Relaxed surfaces of AgSbSe (P-3m1)

Miller indices refer to the conventional cell with roughly a = 4.2 Å, c = 28.9 Å. A slab's termination, or an adsorbate's site, needn't be the most stable one. Unless it was free, the lattice is the bulk crystal's, which may come from another functional.

A (0001) slab (6 Ag, 6 Sb and 6 Se atoms), relaxed in r2SCAN+rVV10 with the first 12 atoms held:
18
Lattice="4.2584 0 0 -2.1292 3.6879 0 0 0 40.6274" pbc="T T F"
Ag 2.129 1.229 11.546
Ag 0 0 13.125
Se 2.129 1.229 14.327
Ag 0 2.459 15.524
Ag 2.129 1.229 17.095
Se 0 2.459 18.292
Ag 0 0 19.494
Ag 0 2.459 21.073
Se 0 0 22.237
Sb 2.129 1.229 24.012
Se 0 2.459 25.419
Sb 0 0 27.914
Se 2.129 1.229 7.196
Sb 0 2.459 8.574
Se 0 0 10.401
Sb 2.129 1.229 29.447
Sb 0 2.459 31.862
Sb 0 0 33.404
